Relaxed structures: amorphous SiO2/HfO2 with an oxide layer of 75% Eu and 25% P

Each slab has the added oxide between SiO2 below and HfO2 above. Learned potentials melted, quenched and relaxed it. DFT then relaxed only its middle, for up to 12 steps.

A slab (Eu6Hf24O110P2Si24), relaxed in r2SCAN:
166
Lattice="10.5 0 0 0 10.5 0 0 0 30" pbc="T T F"
O 3.696 0.195 5.473
O 1.957 2.213 5.51
O 0.95 10.071 5.559
O 6.264 9.827 5.673
O 7.103 7.134 5.846
Si 2.177 0.62 5.933
O 6.562 4.452 5.941
O 9.173 5.46 5.936
O 8.821 9.131 5.856
O 1.336 4.87 6.027
O 0.394 7.495 6.188
Si 5.102 0.3 6.329
O 3.919 3.954 6.285
Si 7.304 8.705 6.301
Si 10.387 9.056 6.344
O 5.554 1.892 6.449
Si 2.313 3.588 6.377
Si 7.601 5.665 6.383
Si 0.138 5.901 6.537
Si 5.445 3.518 6.743
O 2.238 0.575 7.541
O 4.855 10.169 7.813
O 2.057 3.175 7.924
O 6.982 8.707 7.914
O 10.259 9.547 7.886
O 7.612 5.646 8.005
O 0.058 5.784 8.152
O 5.776 3.847 8.333
Si 1.889 1.726 8.609
O 4.657 7.613 8.719
Si 5.565 8.991 8.679
O 0.335 1.472 9.005
Si 6.919 4.729 9.137
O 2.807 5.935 9.229
Si 10.296 10.442 9.215
Si 1.175 5.703 9.482
O 2.931 1.323 9.75
Si 4.294 6.462 9.773
O 5.691 5.61 9.93
O 8.873 0.138 9.995
O 5.859 9.426 10.193
O 0.831 9.74 10.241
O 7.778 4.067 10.291
O 1.204 4.301 10.354
O 0.59 6.83 10.498
O 4.046 7.208 11.2
Si 3.326 1.317 11.304
Si 8.675 0.594 11.557
O 4.845 0.877 11.587
O 3.211 2.852 11.673
Si 5.801 10.081 11.66
O 8.55 2.175 11.787
Si 1.957 3.877 11.757
Si 0.938 10.034 11.826
Si 7.877 3.621 11.868
Si 0.179 7.198 12.025
O 2.277 0.377 12.141
O 7.309 10.428 12.121
O 9.086 7.448 12.191
O 10.045 0.192 12.346
O 2.858 5.116 12.328
O 1.034 8.576 12.522
Si 4.772 7.502 12.6
O 6.471 3.533 12.7
O 8.78 4.708 12.667
O 5.101 9.077 12.734
O 0.922 3.25 12.785
O 6.127 6.655 12.764
O 0.697 6.252 13.185
Hf 7.911 6.468 13.474
Si 3.328 5.41 13.823
O 3.713 7.043 13.813
Si 6.092 3.877 14.271
Eu 10.46 4.35 14.303
O 4.616 4.576 14.321
O 7.674 8.03 14.793
O 7.271 4.881 14.851
Eu 1.429 7.923 14.923
O 2.187 5.19 14.958
O 9.561 6.55 15.113
O 6.1 2.651 15.319
O 9.951 8.998 15.444
P 8.929 7.876 15.659
O 1.951 9.972 15.687
O 9.768 2.768 15.765
Eu 0.15 0.768 16.482
O 5.784 10.285 16.549
O 8.213 0.586 16.725
Eu 7.79 3.092 16.652
Eu 3.572 0.344 16.764
O 2.101 2.046 16.973
O 1.86 7.268 16.989
O 8.594 7.702 17.102
Eu 2.533 5.155 17.151
P 6.957 0.096 17.419
O 6.631 1.287 18.421
O 0.919 4.303 18.355
O 6.771 3.975 18.515
O 7.178 9.458 18.46
O 0.085 9.206 18.634
O 3.602 9.163 18.556
O 0.223 1.364 18.708
O 3.677 3.878 18.7
O 3.703 6.531 18.725
O 3.731 1.348 18.881
Hf 1.748 7.932 18.945
Hf 1.853 2.562 18.976
O 0.06 6.715 18.956
O 7.015 6.839 18.99
Hf 8.92 7.876 19.101
Hf 5.268 7.838 19.195
Hf 5.309 2.812 19.258
O 8.954 4.202 20.127
Hf 0.17 5.155 20.239
Hf 7.262 5.2 20.244
Hf 0.058 0.082 20.251
Hf 3.571 10.445 20.327
Hf 7.211 0.168 20.387
Hf 3.564 5.246 20.381
O 1.85 9.386 20.426
O 5.404 9.413 20.424
O 8.793 9.356 20.461
O 1.902 4.037 20.604
O 1.871 1.358 20.729
O 5.386 4.19 20.662
O 1.956 6.653 20.667
O 8.803 1.32 20.761
O 5.497 1.455 20.787
O 8.819 6.636 20.778
O 5.175 6.726 20.8
O 0.113 0.233 22.407
O 3.61 0.234 22.405
O 7.115 0.234 22.406
O 0.115 5.483 22.404
O 3.618 5.484 22.406
O 7.119 5.484 22.402
O 0.118 2.761 22.604
O 3.619 2.761 22.606
O 7.12 2.762 22.603
O 0.118 8.011 22.6
O 3.618 8.013 22.6
O 7.116 8.011 22.597
Hf 1.867 1.649 22.891
Hf 8.868 1.649 22.892
Hf 5.37 1.651 22.89
Hf 1.868 6.9 22.887
Hf 5.367 6.9 22.885
Hf 8.867 6.899 22.885
Hf 0.118 4.235 23.992
Hf 3.619 4.235 23.992
Hf 7.12 4.239 23.99
Hf 0.116 9.486 23.99
Hf 3.616 9.487 23.99
Hf 7.116 9.484 23.989
O 1.865 0.281 24.364
O 5.364 0.282 24.362
O 8.866 0.282 24.366
O 1.867 3.089 24.419
O 5.371 3.092 24.416
O 8.868 3.092 24.416
O 1.868 5.531 24.36
O 5.37 5.532 24.359
O 8.867 5.535 24.363
O 1.866 8.34 24.412
O 5.367 8.34 24.413
O 8.865 8.341 24.409

A slab (Eu6Hf24O110P2Si24), relaxed in r2SCAN:
166
Lattice="10.5 0 0 0 10.5 0 0 0 30" pbc="T T F"
O 8.274 3.358 5.411
O 6.327 1.685 5.492
O 5.627 4.313 5.727
O 10.084 5.055 5.82
O 4.597 10.316 5.853
O 1.891 0.118 5.951
Si 6.782 3.162 5.983
O 0.167 2.249 6.126
Si 9.652 3.538 6.267
O 1.067 7.062 6.273
O 9.02 7.674 6.293
O 9.786 10.264 6.252
Si 5.993 0.391 6.42
O 7.184 9.766 6.355
O 3.271 8.268 6.492
O 3.303 5.57 6.568
Si 10.114 6.482 6.631
Si 3.222 9.884 6.573
Si 0.534 0.724 6.655
Si 8.67 9.215 6.783
Si 4.653 4.762 6.992
Si 2.508 6.942 6.985
O 6.888 3.154 7.611
O 4.352 3.371 7.829
O 5.704 0.952 7.944
O 9.363 3.619 7.85
O 5.41 5.811 7.958
O 3.261 10.345 8.125
O 9.987 6.098 8.223
O 0.81 0.624 8.284
Si 5.638 2.513 8.417
O 8.748 9.251 8.405
O 2.224 7.022 8.577
Si 9.175 4.836 8.889
O 6.569 7.898 8.902
Si 2.168 0.381 9.174
O 7.698 5.417 9.153
Si 6.348 6.304 9.158
O 2.818 1.858 9.494
Si 7.655 8.925 9.573
O 2.556 4.576 9.825
O 5.922 2.867 9.949
Si 2.106 6.149 9.952
O 6.883 10.235 10.182
O 9.599 4.322 10.363
Si 2.644 3.084 10.535
O 5.631 6.144 10.608
O 2.175 10.015 10.55
O 0.662 6.265 10.668
O 8.374 8.171 10.815
O 3.008 6.919 11.042
O 1.367 2.727 11.391
Si 5.579 2.952 11.524
Si 10.144 5.324 11.509
O 3.95 3.03 11.569
O 4.613 10.372 11.626
Si 6.265 0.002 11.677
Si 3.055 10.124 11.933
O 6.336 1.611 12.118
Si 5.764 5.922 12.208
O 6.092 4.294 12.341
O 9.114 6.25 12.35
Si 8.101 7.998 12.43
Si 3.014 7.11 12.636
O 7.063 9.469 12.634
O 0.283 4.545 12.797
O 6.846 6.946 12.837
O 3.038 8.742 12.822
O 2.122 0.484 12.973
O 4.362 6.271 13.039
O 9.346 8.41 13.447
Eu 1.059 2.519 13.455
O 1.679 6.899 13.551
Eu 0.869 9.324 14.044
O 8.577 1.759 14.242
Eu 10.304 6.032 14.344
O 5.515 2.173 14.569
O 3.083 3.086 14.575
Si 7.166 2.068 14.889
P 4.266 2.595 15.412
O 0.331 3.91 15.392
O 0.704 0.9 15.451
O 7.488 3.394 15.774
O 10.007 8.403 15.901
O 2.143 9.111 15.997
O 7.082 0.812 16.082
O 3.766 1.384 16.219
O 4.598 3.787 16.335
O 1.472 6.215 16.331
Eu 9.616 2.456 16.401
O 7.374 6.789 16.479
Eu 2.166 4.234 16.623
Hf 2.005 0.442 16.857
Hf 8.393 8.289 16.98
Eu 6.739 4.82 17.191
Hf 1.029 7.879 17.212
P 6.899 0.812 17.616
O 1.19 2.296 17.704
O 6.342 9.903 17.926
O 5.929 1.928 18.04
O 8.742 4.031 18.13
O 9.617 7.143 18.07
O 0.92 9.755 18.126
O 8.314 1.114 18.184
O 8.701 9.232 18.847
O 2.127 4.379 18.964
O 2.798 0.679 19.062
O 5.518 4.402 19.143
O 5.549 7.518 19.133
O 1.886 7.554 19.113
Hf 1.758 2.372 19.644
Hf 5.625 9.346 19.915
Hf 1.811 9.595 19.942
Hf 5.616 2.505 19.978
Hf 9.003 4.358 20.024
Hf 9.048 7.476 19.985
O 7.686 5.962 20.102
Hf 8.89 0.157 20.159
O 6.718 0.681 20.235
O 0.293 0.798 20.152
Hf 1.902 5.862 20.213
Hf 5.555 5.978 20.331
O 10.344 5.957 20.349
O 3.709 2.776 20.594
O 0.171 3.321 20.603
O 3.737 9.062 20.58
O 7.344 3.254 20.66
O 7.304 8.572 20.721
O 0.026 8.725 20.682
O 3.704 6.155 20.849
O 1.953 4.67 22.233
O 5.455 4.675 22.234
O 8.946 4.675 22.235
O 1.953 9.919 22.228
O 5.454 9.923 22.23
O 8.945 9.924 22.229
O 1.956 2.144 22.424
O 5.458 2.146 22.429
O 8.956 2.147 22.427
O 1.956 7.393 22.426
O 5.456 7.396 22.43
O 8.954 7.396 22.427
Hf 0.206 3.259 22.715
Hf 3.706 3.26 22.715
Hf 7.206 3.264 22.718
Hf 0.206 8.508 22.711
Hf 3.707 8.508 22.712
Hf 7.205 8.513 22.715
Hf 1.956 0.672 23.811
Hf 5.457 0.673 23.815
Hf 8.955 0.674 23.813
Hf 1.956 5.923 23.816
Hf 5.457 5.924 23.819
Hf 8.954 5.925 23.818
O 0.207 1.819 24.24
O 3.705 1.819 24.241
O 7.207 1.821 24.241
O 0.204 4.629 24.186
O 3.706 4.628 24.189
O 7.204 4.63 24.197
O 0.206 7.071 24.241
O 3.705 7.071 24.243
O 7.207 7.072 24.244
O 0.203 9.878 24.181
O 3.705 9.878 24.183
O 7.204 9.88 24.191

A slab (Eu6Hf24O110P2Si24), relaxed in r2SCAN:
166
Lattice="10.5 0 0 0 10.5 0 0 0 30" pbc="T T F"
O 0.204 5.222 5.349
O 10.432 10.447 5.251
O 2.629 0.649 5.352
O 7.85 9.579 5.374
O 0.784 2.546 5.529
O 2.8 4.302 5.468
O 8.093 5.905 5.54
O 5.471 4.987 5.58
O 6.049 7.687 5.733
O 9.876 7.841 5.702
O 5.212 10.276 5.748
Si 1.084 0.961 5.832
Si 1.238 4.073 5.93
Si 9.383 9.387 5.944
Si 6.55 6.152 6.047
Si 9.622 6.257 6.049
O 4.524 2.376 6.064
Si 6.425 9.243 6.132
Si 4.026 0.804 6.22
Si 4.257 4.004 6.163
O 1.032 0.646 7.42
O 1.184 4.244 7.542
O 9.28 9.691 7.549
O 6.723 6.075 7.641
O 4.113 4.438 7.721
O 9.85 6.064 7.668
O 6.734 9.429 7.734
O 3.598 0.367 7.753
Si 2.177 0.593 8.542
Si 8.024 10.09 8.497
O 7.815 1.216 8.588
Si 0.467 5.274 8.562
O 5.628 2.714 8.867
O 1.454 6.597 8.895
Si 6.103 6.551 9.039
O 4.895 7.667 9.11
O 1.839 9.5 9.134
Si 4.708 4.023 9.15
O 2.057 1.685 9.659
Si 6.83 1.942 9.663
O 5.564 5.223 9.785
Si 1.544 7.999 9.752
O 7.335 7.121 9.924
O 0.029 4.586 9.958
O 8.6 9.745 9.98
O 3.457 3.822 10.143
O 0.089 8.055 10.51
Si 4.313 8.291 10.524
O 6.12 0.82 10.574
O 7.637 2.896 10.661
O 4.087 9.885 10.653
Si 2.652 2.618 10.826
O 2.818 7.689 10.786
Si 9.491 9.046 11.141
Si 4.868 0.501 11.538
Si 7.006 7.375 11.49
Si 0.238 4.297 11.573
O 5.512 7.999 11.606
O 3.765 1.78 11.678
O 1.416 3.153 11.691
O 8.212 8.376 11.998
Si 7.923 2.871 12.289
O 9.329 3.815 12.276
O 10.239 9.866 12.324
O 7.13 6.06 12.363
O 0.664 5.566 12.463
O 8.138 1.44 12.947
O 6.695 3.705 13.004
O 5.243 0.261 13.055
O 4.568 5.685 13.206
Si 6.074 5.211 13.464
O 1.95 0.455 13.588
Si 0.75 9.915 13.709
Eu 9.138 5.764 13.935
Eu 2.372 6.196 13.903
Eu 8.031 9.888 13.97
Eu 3.664 1.639 14.135
O 1.233 8.428 14.195
O 2.745 3.843 14.507
O 8.979 7.877 14.622
O 6.936 5.688 14.758
O 10.121 10.418 14.805
O 5.09 3.913 15.215
O 0.515 6.049 15.341
O 9.149 4.128 15.441
P 3.663 4.19 15.728
O 4.798 0.833 15.806
O 7.117 1.943 16.02
Hf 10.426 8.006 16.042
O 6.968 10.031 15.995
O 3.323 5.655 16.079
P 6.17 0.794 16.408
Eu 7.107 4.174 16.408
Eu 9.676 1.458 16.496
O 0.845 2.859 16.647
O 3.499 3.181 16.852
Hf 0.003 4.668 16.912
O 9.289 9.198 17.097
O 1.708 8.269 17.152
O 10.184 6.665 17.709
O 6.069 0.688 17.946
O 0.832 0.764 17.997
O 9.075 3.832 18.039
O 1.665 4.645 18.182
O 6.585 7.988 18.167
Hf 2.123 2.54 18.342
Hf 2.33 6.544 18.304
Hf 7.713 9.607 18.267
O 8.669 0.954 18.364
O 6.554 4.369 18.474
Hf 2.141 9.74 18.516
O 3.414 0.729 18.643
O 4.112 5.963 18.942
O 3.457 8.333 19.011
O 3.804 2.909 19.598
Hf 5.276 7.693 19.573
Hf 9.839 7.324 19.712
Hf 10.077 0.854 19.817
Hf 5.098 1.215 19.809
Hf 5.077 4.419 19.792
O 8.92 9.171 19.784
Hf 8.16 3.894 19.853
O 1.232 6.617 19.941
O 1.125 2.283 20.073
O 1.037 9.661 20.123
O 6.074 9.812 20.093
O 6.333 2.681 20.233
O 8.83 5.801 20.172
O 6.277 6.116 20.366
O 9.003 2.316 20.575
O 4.998 7.999 21.609
O 5.028 4.529 21.8
O 10.29 7.765 21.788
O 10.35 0.631 21.874
O 5.141 0.919 21.926
O 2.407 4.422 21.928
O 10.436 4.399 21.874
O 2.329 7.884 21.869
O 2.346 0.766 22.014
Hf 1.506 2.63 22.156
O 7.601 4.123 22.218
Hf 1.3 6.085 22.174
Hf 1.218 9.581 22.238
Hf 6.333 9.579 22.162
Hf 6.542 5.949 22.345
O 7.577 7.975 22.389
O 7.652 0.491 22.814
Hf 6.454 2.428 23.304
Hf 3.816 7.857 23.283
Hf 9.18 4.308 23.402
Hf 3.936 4.558 23.437
Hf 9.238 7.65 23.44
Hf 3.868 0.671 23.535
Hf 9.413 0.971 23.535
O 3.093 2.635 23.606
O 0.177 2.634 23.681
O 10.486 6.061 23.744
O 5.165 6.387 23.719
O 5.112 9.394 23.731
O 2.673 6.175 23.772
O 2.562 9.518 23.845
O 8.046 6.001 23.863
O 10.085 9.545 23.888
O 8.264 2.581 24.244
O 5.625 3.914 24.223
O 5.394 1.361 24.543

A slab (Eu6Hf24O110P2Si24), relaxed in r2SCAN:
166
Lattice="10.5 0 0 0 10.5 0 0 0 30" pbc="T T F"
O 8.019 7.15 5.4
O 6.321 9.27 5.505
O 5.318 6.712 5.652
O 4.869 4.063 5.793
O 8.17 0.663 5.855
O 5.598 1.404 6.027
O 0.346 6.641 6.047
Si 6.573 7.713 5.978
O 3.066 2.214 6.205
Si 6.651 0.181 6.292
O 2.818 5.676 6.298
O 0.367 1.914 6.443
Si 4.449 5.534 6.392
Si 9.285 6.987 6.438
Si 4.62 2.615 6.525
O 8.524 3.012 6.624
Si 9.27 1.555 6.72
O 1.88 10.378 6.77
Si 1.857 1.486 7.002
Si 1.638 6.504 7.049
O 9.398 8.479 7.091
O 8.886 5.684 7.321
O 2.342 7.92 7.369
O 6.735 7.722 7.598
Si 8.494 4.187 7.737
O 6.513 10.289 7.89
O 9.37 0.597 8.043
O 4.791 5.529 7.988
Si 1.972 9.331 8.004
O 4.869 2.918 8.126
Si 9.541 9.507 8.347
O 7.057 4.287 8.437
O 1.124 5.967 8.515
O 2.27 1.735 8.59
Si 6.81 8.898 8.707
O 9.59 3.572 8.765
Si 5.484 4.293 8.782
O 0.569 9.319 8.84
O 3.149 9.835 8.996
O 8.342 8.999 9.344
Si 2.919 0.779 9.743
O 5.819 8.918 9.981
Si 1.557 5.802 10.084
Si 9.544 4.127 10.312
O 5.459 4.626 10.341
O 4.418 0.845 10.356
O 8.505 5.288 10.518
O 1.624 7.359 10.606
O 0.482 4.766 10.706
O 2.929 5.2 10.713
O 1.9 0.782 10.995
Si 4.995 9.924 10.982
O 9.255 2.738 11.236
O 3.78 8.996 11.551
O 6.197 2.768 11.821
Si 2.465 8.064 11.832
Si 5.917 4.364 11.874
O 5.979 0.027 12.116
O 10.167 0.629 12.241
Eu 8.591 6.732 12.22
Si 1.261 0.197 12.358
Si 3.102 5.243 12.371
O 1.333 9.081 12.416
P 9.346 1.921 12.543
O 7.023 5.212 12.674
Si 6.317 1.485 12.78
O 4.628 4.841 12.768
O 2.951 6.851 12.78
O 7.983 1.33 12.967
O 2.127 4.325 13.17
O 1.907 0.78 13.689
O 9.926 2.699 13.656
O 10.002 6.114 13.695
O 7.382 7.905 13.661
O 5.541 1.732 14.121
Eu 6.245 6.201 14.758
Eu 0.956 3.742 14.879
Si 2.114 0.664 15.333
Si 9.626 6.384 15.268
Eu 7.718 9.244 15.39
O 8.165 5.757 15.573
O 2.654 2.188 15.669
O 9.636 7.984 15.651
O 3.507 10.355 15.686
O 0.791 0.146 16.046
Hf 4.766 1.662 16.009
O 5.998 8.107 16.021
O 0.376 5.628 16.08
O 6.096 0.165 16.219
O 5.38 3.585 16.217
O 5.017 5.922 16.723
O 10.494 3.097 16.809
Hf 4.715 9.238 16.972
P 5.322 4.585 17.381
O 3.174 7.953 17.372
Eu 0.438 8.404 17.502
O 4.608 1.447 17.998
Hf 0.114 4.675 18.02
Eu 0.165 1.257 18.115
O 9.275 9.792 18.137
O 9.748 6.564 18.228
O 6.517 4.454 18.293
O 4.152 4.452 18.409
O 1.647 10.087 18.571
O 1.855 5.456 18.793
Hf 3.535 6.609 18.788
O 5.326 9.523 18.86
O 9.006 4.392 19.188
O 0.871 3.065 19.307
O 5.433 6.662 19.541
O 8.904 1.47 19.638
Hf 5.036 1.202 19.886
Hf 9.135 6.482 20.082
O 10.492 8.223 20.066
Hf 8.898 9.857 20.12
Hf 5.47 4.509 20.212
O 3.283 7.998 20.174
O 7.721 8.043 20.211
O 6.492 2.689 20.305
O 3.867 2.84 20.381
Hf 2.196 4.004 20.37
Hf 5.733 8.456 20.437
Hf 1.817 9.361 20.361
Hf 8.417 3.127 20.509
O 3.619 0.103 20.819
O 3.651 5.387 20.826
O 6.89 10.457 20.765
O 0.187 0.136 20.866
O 7.3 5.239 20.875
O 0.16 5.424 20.898
O 1.892 4.073 22.444
O 5.388 4.075 22.446
O 8.897 4.077 22.446
O 1.888 9.324 22.439
O 5.397 9.325 22.44
O 8.892 9.327 22.439
O 1.896 1.353 22.627
O 5.391 1.353 22.632
O 8.893 1.352 22.632
O 1.893 6.599 22.637
O 5.393 6.601 22.634
O 8.891 6.601 22.635
Hf 0.144 0.233 22.919
Hf 3.642 0.235 22.918
Hf 7.142 0.236 22.92
Hf 0.142 5.483 22.929
Hf 3.642 5.482 22.929
Hf 7.141 5.485 22.926
Hf 1.895 2.817 24.025
Hf 5.391 2.818 24.027
Hf 8.895 2.818 24.025
Hf 1.892 8.068 24.023
Hf 5.393 8.07 24.023
Hf 8.892 8.072 24.024
O 0.146 1.668 24.445
O 7.142 1.671 24.448
O 0.147 4.111 24.403
O 3.638 4.109 24.402
O 7.143 4.111 24.397
O 0.141 9.363 24.394
O 3.64 9.359 24.386
O 7.144 9.364 24.395
O 3.642 1.665 24.452
O 0.14 6.921 24.452
O 3.645 6.919 24.455
O 7.141 6.922 24.452

A slab (Eu6Hf24O110P2Si24), relaxed in r2SCAN:
166
Lattice="10.5 0 0 0 10.5 0 0 0 30" pbc="T T F"
O 5.676 0.878 5.32
O 5.989 3.707 5.452
O 4.788 8.552 5.536
O 7.83 5.786 5.727
O 5.156 6.067 6.082
Si 5.198 10.013 6.139
Si 5.959 2.256 6.202
Si 6.423 5.077 6.228
O -0.001 6.681 6.175
O 2.629 6.923 6.214
Si 4.192 7.309 6.442
O 2.158 2.069 6.596
O 1.403 4.589 6.591
Si 8.938 6.659 6.582
O 8.448 8.192 6.575
O 8.978 0.225 6.81
O 7.445 2.252 6.825
O 3.774 10.405 6.808
Si 1.363 6.176 6.915
O 10.113 2.678 7.118
O 6.44 9.789 7.16
O 4.737 2.256 7.302
Si 1.163 3.161 7.278
Si 3.377 1.341 7.392
Si 8.837 1.728 7.423
Si 8.029 9.513 7.368
O 6.666 4.734 7.822
O 4.245 7.67 8.039
O 8.926 6.031 8.093
O 1.363 6.406 8.542
O 6.693 7.176 8.663
O 1.645 3.34 8.834
Si 7.486 5.762 8.776
O 2.813 1.052 8.889
O 8.643 1.626 9.03
O 8.263 9.516 8.978
Si 5.213 7.354 9.28
Si 1.833 1.996 9.737
Si 7.97 0.396 9.811
O 0.577 1.024 10.026
O 6.452 0.88 10.132
Si 1.01 6.251 10.139
O 7.672 5.078 10.207
O 4.772 6.024 10.178
O 5.454 8.454 10.445
O 0.169 4.865 10.507
O 0.226 7.584 10.691
O 2.374 6.196 10.993
O 2.236 2.63 11.147
O 8.725 0.443 11.222
Si 10.275 0.848 11.425
Si 6.114 1.672 11.497
Si 3.859 5.923 11.548
O 4.553 1.907 11.626
O 6.866 3.075 11.798
Si 7.473 4.629 11.754
Si 10.404 4.017 11.883
Si 10.202 8.407 12.006
O 10.313 2.364 12.053
O 0.311 9.965 12.132
Si 3.394 2.866 12.213
O 3.958 4.401 12.196
O 8.626 8.3 12.17
Eu 6.467 7.973 12.317
O 8.946 4.455 12.45
O 6.68 5.762 12.527
O 6.424 0.483 12.632
O 4.205 6.952 12.789
O 1.068 4.596 12.853
O 0.467 7.659 13.288
O 3.029 2.446 13.728
P 6.542 0.424 14.186
Si 1.223 4.642 14.45
O 6.448 9.431 14.535
O 7.94 0.924 14.57
O 5.517 1.33 14.826
P 0.438 7.435 14.814
O 2.73 4.99 14.931
O 0.579 3.282 14.975
Eu 4.549 3.365 15.043
O 0.261 5.885 15.006
Eu 3.799 6.906 15
O 5.457 5.413 15.371
O 1.798 7.838 15.352
O 9.761 8.076 15.478
O 10.284 0.589 15.753
Eu 9.019 2.635 15.751
Eu 1.642 1.619 16.094
Eu 8.645 9.837 16.23
O 3.642 2.691 16.89
O 7.335 3.934 16.917
Hf 6.161 5.622 17.132
O 7.256 7.253 17.226
O 0.128 2.699 17.307
O 8.058 1.385 17.409
O 4.462 6.874 17.45
Hf 7.243 2.65 18.567
O 2.542 9.454 18.588
O 8.784 9.508 18.61
O 2.095 1.5 18.7
O 5.428 4.212 18.652
O 5.515 1.548 18.799
Hf 3.787 2.645 18.891
O 2.103 4.066 18.968
Hf 3.77 7.981 18.991
Hf 7.498 8.021 19.004
O 5.632 9.017 18.989
O 9.046 3.665 19.126
Hf 0.498 2.759 19.17
O 1.747 7.046 19.249
O 9.418 6.985 19.28
O 7.098 6.23 19.888
Si 0.331 7.461 19.958
Hf 2.164 0.003 20.195
Hf 5.57 0.086 20.309
O 0.185 1.018 20.25
O 7.457 1.144 20.273
O 3.984 6.376 20.299
Hf 8.998 5.132 20.432
Hf 8.985 10.436 20.375
O 3.805 1.133 20.488
Hf 5.54 5.073 20.474
Hf 2.171 5.324 20.468
O 0.335 8.94 20.678
O 3.858 3.846 20.839
O 3.784 9.111 20.841
O 0.336 3.897 20.896
O 7.258 3.926 20.896
O 7.429 9.059 20.883
O 0.339 6.287 21.081
O 2.078 4.994 22.497
O 5.575 4.997 22.497
O 9.069 4.998 22.498
O 2.077 10.244 22.498
O 5.576 10.248 22.499
O 9.069 10.249 22.499
O 2.081 2.469 22.689
O 5.582 2.471 22.695
O 9.081 2.473 22.695
O 2.082 7.719 22.69
O 5.582 7.722 22.695
O 9.08 7.723 22.695
Hf 0.331 3.585 22.981
Hf 3.831 3.586 22.982
Hf 7.33 3.588 22.984
Hf 0.332 8.835 22.982
Hf 3.832 8.836 22.983
Hf 7.33 8.838 22.986
Hf 2.081 0.999 24.081
Hf 5.581 1 24.084
Hf 9.08 1.002 24.084
Hf 2.082 6.248 24.08
Hf 5.581 6.249 24.083
Hf 9.08 6.252 24.083
O 0.328 4.956 24.449
O 0.334 2.147 24.508
O 3.829 2.147 24.509
O 7.332 2.151 24.51
O 3.831 4.955 24.453
O 7.326 4.958 24.456
O 0.334 7.397 24.507
O 3.83 7.397 24.509
O 7.332 7.4 24.511
O 0.328 10.206 24.451
O 3.832 10.206 24.454
O 7.326 10.209 24.459
